Relaxed structures: amorphous Ge37In20S30Te13

A learned potential made each cell by melting and quenching, and DFT then relaxed it at 0 K.

A cell of the glass, with its volume free (Ge37In20S30Te13), relaxed in r2SCAN+rVV10:
100
Lattice="13.6782 0 0 0 13.6782 0 0 0 13.6782" pbc="T T T"
Te 12.281 5.727 0.359
In 6.856 7.832 0.44
Ge 4.538 1.182 0.731
Ge 5.7 3.366 0.985
S 0.19 0.431 1.239
In 2.126 2.138 1.455
S 7.88 2.922 1.578
Ge 12.293 8.349 1.619
Ge 8.877 9.273 1.569
In 11.306 2.299 1.73
In 0.021 11.123 1.729
Ge 2.309 4.958 1.914
Ge 8.67 5.204 1.899
In 3.935 10.453 1.894
S 4.776 8.162 2.075
S 6.194 11.709 2.241
S 10.203 7.74 2.66
Ge 5.721 0.223 2.762
Ge 4.552 4.168 3.003
S 10.365 4.514 3.371
Te 9.838 0.015 3.546
S 2.118 10.844 3.523
Ge 8.046 10.766 3.505
Te 6.678 5.686 3.879
In 6.395 8.61 4.029
Ge 1.282 1.793 4.067
In 7.696 1.835 4.067
S 12.956 2.936 4.073
Te 0.282 6.846 4.116
S 3.891 0.16 4.169
Te 11.957 10.419 4.933
In 4.999 2.457 5.208
Ge 9.128 3.943 5.224
In 11.226 7.645 5.163
In 11.72 0.882 5.41
In 1.778 9.179 5.375
Te 0.547 13.396 5.524
Ge 3.725 6.061 5.603
S 2.302 3.11 5.719
In 0.122 4.646 5.923
Ge 9.521 11.292 6.016
Ge 3.772 12.536 6.174
Ge 9.265 6.219 6.333
Te 4.521 8.595 6.262
Te 6.448 11.987 6.258
S 10.513 2.648 6.748
S 5.138 4.784 7.12
Ge 13.573 10.15 7.074
S 9.16 9.29 7.312
S 1.993 6.059 7.379
S 10.621 12.815 7.532
S 12.799 8.044 7.732
Ge 12.085 3.927 7.89
In 7.05 6.456 7.933
Te 4.422 1.026 7.973
Ge 2.013 2.334 8.081
Ge 8.769 0.454 8.464
Ge 3.265 4.5 8.537
Ge 10.335 5.558 8.474
Ge 6.084 10.786 8.595
S 8.456 4.349 9.093
Ge 10.611 9.436 9.058
S 0.178 0.074 9.239
In 12.338 11.555 9.207
In 1.147 7.702 9.269
S 3.923 11.242 9.392
In 12.366 2.099 9.785
S 3.766 7.859 9.844
Ge 7.74 12.158 9.785
In 7.082 8.561 9.889
Ge 10.605 7.24 10.258
Ge 3.778 13.351 10.31
S 10.123 0.981 10.354
S 0.273 5.644 10.513
S 8.996 10.355 10.519
S 0.869 9.857 10.631
Ge 3.663 5.761 10.702
Ge 1.437 0.083 11.195
S 5.793 4.964 11.191
S 6.761 1.615 11.302
Te 2.61 2.484 11.328
Ge 8.215 4.729 11.38
S 8.705 7.05 11.524
In 3.49 9.761 11.612
In 11.035 12.273 11.685
Ge 12.577 7.02 11.776
Ge 6.871 11.996 12.082
S 6.086 9.709 12.243
Ge 5.291 0.169 12.29
S 12.528 2.434 12.315
Ge 8.827 1.733 12.409
Ge 0.217 8.976 12.706
Ge 13.124 0.233 12.797
In 0.827 4.146 12.813
Ge 3.054 5.881 13.215
Ge 5.567 5.522 13.419
S 2.406 8.069 13.358
Te 10.799 9.565 13.413
Te 2.828 11.831 13.433
Te 8.871 12.842 13.596

A cell of the glass, with its volume free (Ge37In20S30Te13), relaxed in r2SCAN+rVV10:
100
Lattice="13.6624 0 0 0 13.6624 0 0 0 13.6624" pbc="T T T"
Te 7.895 0.502 0.096
Ge 7.085 3.055 0.055
In 2.012 12.323 0.15
S 4.144 10.926 0.172
S 13.023 6.117 0.497
Ge 13.274 3.805 0.691
Te 10.756 9.23 0.718
Te 4.316 1.507 1.231
In 10.831 2.688 1.154
S 0.495 10.585 1.37
In 11.818 11.874 1.509
Te 3.198 5.491 1.578
In 7.982 10.397 1.835
Ge 8.947 5.944 2.036
Ge 2.217 0.174 2.205
Ge 7.594 3.879 2.41
S 3.827 9.048 2.8
Ge 5.207 10.96 2.786
In 11.847 7.908 2.917
In 0.942 3.958 3.011
Te 7.407 7.832 3.118
Ge 9.564 12.068 3.11
Ge 13.416 13.616 3.092
Ge 9.308 2.381 3.421
S 10.668 5.779 3.505
S 3.508 12.487 3.545
S 0.589 7.713 3.604
In 1.711 10.304 3.651
Te 7.76 0.197 3.815
S 12.652 1.868 3.893
Te 5.68 4.617 4.078
Ge 5.088 1.863 4.383
Te 2.384 2.189 4.88
Ge 0.536 5.774 4.931
S 0.175 12.088 4.858
Ge 4.654 8.55 5.048
S 11.504 9.514 5.111
S 5.697 10.723 5.102
Ge 9.919 11.21 5.349
Ge 8.391 7.283 5.604
Ge 9.111 2.943 5.878
Ge 7.574 4.928 5.924
S 2.605 9.625 6.019
S 2.582 5.914 6.077
In 3.787 12.081 6.443
In 12.622 1.361 6.61
Ge 10.633 7.923 6.553
S 5.519 1.299 6.675
S 10.721 12.879 6.672
Ge 1.113 13.064 6.815
In 8.399 0.428 6.86
Ge 2.829 3.814 6.915
In 12.516 6.058 7.013
S 7.06 8.499 7.003
Ge 8.426 10.306 7.123
S 10.821 3.804 7.2
Ge 0.785 8.659 7.179
Ge 6.034 5.246 7.795
Ge 4.945 3 8.083
S 7.442 12.011 8.113
S 10.15 9.323 8.29
S 1.094 3.604 8.365
Te 0.064 11.017 8.487
In 4.387 7.219 8.887
Ge 4.283 11.111 8.972
S 1.944 8.054 9.151
S 13.604 0.942 9.557
Te 7.843 1.604 9.606
In 9.647 3.721 9.587
In 0.04 6.021 9.567
Te 7.803 5.946 9.667
S 5.49 9.427 10.022
Ge 4.213 1.93 10.213
Ge 1.651 2.246 10.187
Ge 2.157 10.448 10.22
Ge 4.468 13.104 10.55
S 12.08 7.731 10.916
Te 12.057 3.921 11.026
In 10.665 10.236 10.962
Ge 5.433 5.825 11.115
Ge 13.233 13.034 11.213
Ge 8.729 13.16 11.186
S 2.273 12.782 11.297
S 10.895 0.404 11.398
S 1.829 5.505 11.4
In 8.026 8.695 11.505
Ge 5.229 3.492 11.968
In 3.854 8.97 12.14
Ge 1.137 3.488 12.345
In 0.142 9.487 12.28
Ge 11.49 6.152 12.433
In 5.749 12.557 12.793
S 9.131 3.824 12.944
S 7.673 10.879 13.064
S 0.007 0.669 13.188
Ge 9.08 6.247 13.193
Te 5.975 7.231 13.295
In 1.714 7.2 13.398
Ge 3.332 3.498 13.532
Ge 11.411 0.346 13.638

A cell of the glass, with its volume free (Ge37In20S30Te13), relaxed in r2SCAN+rVV10:
100
Lattice="13.7266 0 0 0 13.7266 0 0 0 13.7266" pbc="T T T"
Ge 5.056 0.87 0.063
In 0.893 6.069 0.107
Ge 2.589 9.871 0.139
Ge 6.162 6.897 0.193
In 5.147 9.38 0.256
Ge 6.042 3.138 0.43
S 8.587 13.393 0.464
Ge 10.679 9.506 0.636
Ge 9.632 1.829 0.747
Ge 2.173 12.128 0.888
S 3.294 5.468 0.972
Te 10.893 6.718 0.972
S 12.332 13.3 1.121
S 1.846 1.68 1.29
Ge 1.116 8.344 1.382
Ge 13.136 2.09 1.494
Ge 4.28 12.969 1.821
Ge 12.851 9.693 1.98
S 5.718 11.206 2.02
Ge 0.066 11.978 2.217
S 9.119 10.053 2.292
In 2.527 3.703 2.649
Ge 6.742 6.357 2.566
Ge 6.424 3.914 2.711
Te 13.658 4.83 2.704
Ge 9.199 6.313 2.962
Te 8.557 2.397 3.253
Ge 2.531 7.873 3.371
In 9.602 12.838 3.476
S 13.684 1.539 3.872
Ge 5.046 7.816 3.863
Ge 9.629 8.534 3.859
S 3.742 13.466 3.928
S 4.643 3.38 4
Ge 10.309 4.487 4.245
Ge 5.724 0.94 4.411
S 2.322 9.928 4.388
Te 12.174 9.087 4.478
In 5.464 10.471 4.566
Ge 0.185 13.094 4.585
S 7.187 12.506 4.795
Ge 11.693 1.755 5.167
Ge 2.311 6.074 5.171
S 8.224 8.996 5.54
Ge 1.904 3.488 5.637
In 12.15 6.16 5.761
S 4.523 6.672 5.773
S 12.193 13.364 6.04
Te 8.311 4.47 6.125
In 10.176 11.209 6.195
In 1.162 9.355 6.527
Te 2.005 13.041 6.638
S 5.532 1.317 6.794
Te 13.231 3.436 6.942
S 0.928 6.879 6.854
In 8.481 7.039 7.116
Ge 6.946 13.085 7.107
In 4.587 11.313 7.186
S 9.172 0.169 7.253
S 2.959 3.649 7.719
S 12.981 10.366 7.807
S 10.835 7.465 7.956
In 5.739 4.043 8.102
In 10.053 2.705 8.34
S 2.986 9.53 8.301
S 8.489 10.863 8.522
In 3.51 6.711 8.581
Ge 0.201 12.352 8.573
In 3.422 1.2 8.71
Te 6.54 7.905 8.968
Ge 11.167 5.552 9.273
Ge 9.742 12.725 9.295
In 12.277 0.787 9.635
In 1.009 3.92 9.559
Ge 2.141 11.159 9.738
Te 4.428 12.449 9.914
S 8.894 4.878 10.029
S 1.18 1.448 10.059
In 11.565 9.565 10.117
Ge 8.586 9.353 10.233
Te 7.782 0.584 10.285
S 4.924 2.563 10.391
Ge 6.825 5.803 10.724
S 11.815 6.697 11.24
Te 2.084 7.301 11.179
Ge 3.246 3.717 11.397
Ge 13.392 5.03 11.682
Ge 1.576 9.779 11.701
Te 7.017 10.736 12.222
In 12.829 13.026 12.237
Te 11.752 2.977 12.31
S 13.158 10.278 12.255
In 9.79 5.121 12.496
S 7.917 7.046 12.459
In 10.017 11.665 12.505
S 1.835 13.181 12.596
Ge 6.921 13.397 12.599
Ge 2.811 1.578 12.899
Ge 4.801 4.96 12.997
S 8.1 3.093 13.179

A cell of the glass, with its volume free (Ge37In20S30Te13), relaxed in r2SCAN+rVV10:
100
Lattice="13.746 0 0 0 13.746 0 0 0 13.746" pbc="T T T"
S 9.727 0.306 0.203
In 6.063 6.939 0.3
S 1.693 3.169 0.53
Ge 8.164 5.404 0.515
Ge 8.703 11.993 0.934
Ge 3.738 5.985 0.961
S 11.706 5.646 1.087
Ge 1.334 6.466 1.108
Te 13.402 13.141 1.143
Ge 9.88 7.016 1.236
Te 0.541 9.024 1.391
In 4.887 2.247 1.808
Ge 10.715 3.58 1.761
Ge 4.835 10.984 1.971
Te 6.741 8.973 2.19
S 3.41 0.317 2.317
S 7.223 2.13 2.617
Ge 7.739 4.333 2.664
S 12.8 3.027 2.794
S 4.126 4.561 2.779
In 13.633 5.514 3.131
S 6.3 12.426 3.103
S 10.624 10.069 3.181
In 2.459 10.616 3.371
In 1.866 2.353 3.548
Ge 13.706 11.928 3.524
Ge 10.162 7.919 3.672
S 3.28 7.988 3.692
S 9.7 4.242 3.767
Ge 5.939 5.257 4.074
Ge 9.821 0.326 4.156
Ge 5.46 7.728 4.206
Ge 12.088 1.592 4.504
S 0.22 0.222 4.634
S 12.127 7.072 4.616
In 4.508 13.458 4.663
Ge 7.686 11.537 4.836
Ge 11.959 10.717 4.949
S 1.521 5.252 5.104
S 4.015 2.05 5.369
Ge 1.877 7.52 5.566
Ge 8.529 8.023 5.666
S 10.963 12.767 5.821
Ge 8.155 1.364 5.88
In 6.206 3.276 5.861
Ge 6.343 9.293 5.872
Te 3.121 11.485 6.055
S 6.806 13.262 6.291
In 11.625 5.551 6.676
Te 12.428 2.811 6.834
Te 8.767 5.702 6.945
In 13.691 9.271 7.007
S 9.24 9.363 7.442
In 1.314 4.179 7.533
In 0.125 13.089 7.745
Te 3.392 7.037 7.792
In 9.937 11.807 7.841
In 3.232 2.156 7.916
Ge 5.77 8.12 8.04
S 5.156 3.998 8.079
Te 9.147 2.238 8.34
Ge 11.26 8.73 8.551
Te 13.475 6.27 8.682
Ge 4.172 13.435 8.659
S 11.868 10.933 9.1
In 2.119 9.706 9.197
Te 5.298 10.457 9.331
In 6.605 2.676 9.542
S 8.294 12.609 9.485
In 7.591 6.739 9.592
Te 2.074 12.619 10.263
S 5.54 0.592 10.42
Ge 9.307 0.65 10.516
Ge 9.629 8.216 10.491
Te 11.943 0.367 10.698
S 0.701 3.101 10.928
Te 10.749 4.863 10.88
Ge 2.235 4.969 10.852
In 8.135 10.423 10.94
S 7.05 4.657 11.058
S 13.605 10.132 11.634
Ge 4.762 9.796 11.843
S 6.344 8.2 11.913
S 2.807 8.702 11.898
In 3.733 0.493 12.345
Ge 8.826 3.866 12.409
Ge 12.801 4.195 12.397
Ge 0.575 6.146 12.474
In 12.165 12.031 12.604
Ge 8.037 1.323 12.711
Ge 1.212 1.525 12.709
Ge 12.995 8.257 12.845
S 7.116 11.999 12.845
Ge 10.501 8.348 12.888
Ge 3.287 4.243 13.04
Ge 1.81 10.575 12.975
S 5.053 2.785 13.124
S 10.11 10.647 13.081
Ge 4.83 11.842 13.341
In 12.137 1.72 13.49

A cell of the glass, with its volume free (Ge37In20S30Te13), relaxed in r2SCAN+rVV10:
100
Lattice="13.6908 0 0 0 13.6908 0 0 0 13.6908" pbc="T T T"
In 9.944 9.737 0.138
S 1.997 1.391 0.173
In 2.948 4.862 0.566
S 6.378 1.879 0.69
S 4.432 12.417 0.652
S 5.705 5.324 0.829
Ge 0.591 13.485 0.861
Ge 11.204 2.326 1.011
S 9.622 7.333 1.084
Ge 8.111 0.358 1.307
Te 12.196 10.789 1.365
Ge 3.019 10.151 1.495
Te 1.578 7.8 1.556
Te 12.375 4.963 1.715
In 4.137 1.092 1.802
Ge 7.479 8.053 1.821
In 6.622 11.675 1.835
S 12.933 1.078 2.217
Ge 6.885 3.957 2.402
Ge 1.321 11.689 2.576
S 8.542 9.973 2.691
In 1.27 3.484 2.825
Te 9.534 1.777 3.12
In 12.946 7.34 3.291
Te 4.826 9.862 3.475
Ge 11.395 13.405 3.558
S 6.542 13.394 3.698
Ge 11.848 9.703 3.82
In 2.652 13.595 3.927
Te 7.088 6.487 3.956
Te 4.704 3.578 4.177
Ge 9.514 9.233 4.683
Ge 0.318 10.573 4.748
Ge 4.842 12.382 4.776
Ge 9.656 6.63 4.896
S 1.005 1.501 5.096
S 1.352 8.66 5.405
Te 11.263 4.054 5.504
S 1.569 5.24 5.451
Ge 13.111 5.948 5.574
Ge 12.684 0.464 5.722
Ge 5.508 1.469 5.807
Te 8.002 2.524 6.251
In 5.287 5.661 6.325
Ge 8.32 10.738 6.347
S 9.81 12.396 6.318
In 3.482 7.854 6.702
Ge 0.016 12.123 6.669
Ge 5.993 11.577 6.754
In 1.725 3.2 6.875
S 8.791 6.868 7.077
S 2.187 12.528 7.171
S 11.7 9.145 7.266
In 11.959 2.255 7.544
Ge 12.64 7.103 7.75
In 8.704 0.311 7.883
Te 4.223 2.705 7.907
Ge 4.639 9.952 7.965
In 7.317 4.637 8.233
S 6.324 13.203 8.284
Ge 12.631 10.832 8.497
S 0.078 3.591 8.712
Ge 10.412 6.527 8.651
Ge 8.238 9.965 8.748
S 2.702 6.645 8.978
Ge 2.819 11.307 9.001
S 10.78 0.911 9.263
S 9.741 4.536 9.38
Ge 0.718 7.511 9.467
S 6.167 9.439 9.586
Ge 0.858 9.942 9.776
S 8.993 11.826 9.917
Ge 9.32 8.231 10.052
Ge 4.402 1.241 10.219
Te 7.255 2.28 10.328
Ge 11.172 11.415 10.469
S 0.53 13.672 10.464
Ge 2.816 13.08 10.725
S 6.166 5.894 10.789
In 0.811 2.45 10.903
In 9.985 2.527 11.177
Te 3.362 3.46 11.356
S 10.933 9.215 11.351
S 0.493 6.652 11.586
In 7.077 13.093 11.645
In 3.554 6.703 11.684
Ge 7.641 7.332 11.674
S 12.371 3.077 12.077
S 0.726 10.303 12.061
Ge 4.503 11.83 12.1
In 12.827 12.589 12.392
In 6.527 3.916 12.562
In 12.126 5.554 12.629
Ge 9.5 6.095 12.785
Ge 3.84 9.475 12.768
Te 10.001 0.219 13.015
S 7.654 10.663 13.216
Ge 13.369 8.493 13.325
Ge 6.319 8.75 13.308
S 8.999 3.995 13.404

A cell of the glass, with its volume free (Ge37In20S30Te13), relaxed in r2SCAN+rVV10:
100
Lattice="13.7829 0 0 0 13.7829 0 0 0 13.7829" pbc="T T T"
S 9.076 4.507 0.069
S 12.225 5.757 0.186
Ge 0.177 7.292 0.302
In 8.757 12.227 0.292
S 12.348 13.559 0.359
In 6.693 5.069 0.628
Te 1.54 11.164 0.638
Ge 9.143 8.277 0.832
Te 5.979 11.858 0.883
Ge 12.651 10.588 1.068
Ge 1.766 4.991 1.193
Ge 3.261 2.906 1.57
S 7.104 7.474 1.571
In 4.002 9.534 1.662
Ge 10.586 3.258 1.864
Te 4.018 6.519 2.148
S 6.757 1.406 2.291
Ge 5.58 3.396 2.362
S 13.224 8.451 2.399
Ge 13.026 13.774 2.534
S 9.791 9.396 2.695
Ge 9.555 12.915 2.763
Ge 8.95 1.592 2.987
S 12.593 2.153 2.981
S 2.441 1.581 3.298
S 0.711 5.22 3.34
Ge 1.632 13.011 3.282
Ge 7.483 9.872 3.532
In 11.218 7.393 3.693
Ge 1.459 9.245 3.704
S 11.57 12.475 3.727
Ge 9.991 5.043 3.798
In 5.538 13.005 3.762
In 7.64 6.325 4.026
Ge 2.262 6.788 4.073
Ge 5.735 4.552 4.539
S 8.241 12.109 4.484
In 0.59 3.008 4.682
S 8.646 1.786 5.271
S 7.51 8.459 5.396
Te 3.853 10.384 5.43
Ge 3.694 5.393 5.628
In 3.859 1.095 5.746
In 0.096 8.908 5.997
Te 0.986 13.641 5.98
Te 10.989 8.848 6.235
Ge 9.636 13.625 6.192
Ge 10.414 4.637 6.253
S 13.641 6.269 6.284
S 2.462 3.628 6.42
Te 12.094 2.538 6.566
In 6.608 3.012 6.567
Ge 6.359 12.513 7.033
In 5.498 8.841 7.078
Ge 11.652 6.518 7.305
In 2.371 11.611 7.506
S 8.579 4.523 7.652
Te 4.959 6.179 7.871
S 8.11 0.114 8.003
S 7.138 10.533 8.198
In 1.049 5.001 8.275
Ge 12.124 11.513 8.407
Te 0.55 9.809 8.67
Ge 5.596 2.203 8.96
Ge 13.074 3.109 8.996
Ge 5.097 13.555 8.962
S 3.503 3.017 9.498
S 4.136 9.849 9.463
S 2.921 13.113 9.505
Ge 9.517 3.787 9.715
S 8.859 7.867 9.667
In 1.106 1.209 9.804
Te 12.346 6.769 9.838
In 10.83 9.524 9.832
In 2.508 6.686 9.92
In 9.075 12.275 9.982
Ge 11.214 1.699 10.07
Ge 6.194 10.283 10.351
Te 12.703 12.938 10.589
Ge 7.22 3.088 10.658
Ge 9.913 6.158 10.723
S 6.174 12.631 10.782
Ge 2.923 8.956 11.314
Te 5.795 5.188 11.64
Ge 3.63 3.643 11.675
Ge 1.11 10.857 11.717
S 1.853 4.92 11.894
In 7.153 8.149 12.01
S 11.789 2.793 12.063
Ge 9.268 0.259 12.155
Te 12.767 9.28 12.36
S 1.432 1.026 12.452
S 7.445 1.774 12.555
In 5.482 0.129 12.932
S 4.47 8.569 12.87
S 9.08 9.904 13.053
Ge 3.428 1.71 13.166
Ge 10.169 6.404 13.268
In 0.104 3.12 13.644
Ge 10.788 1.454 13.704
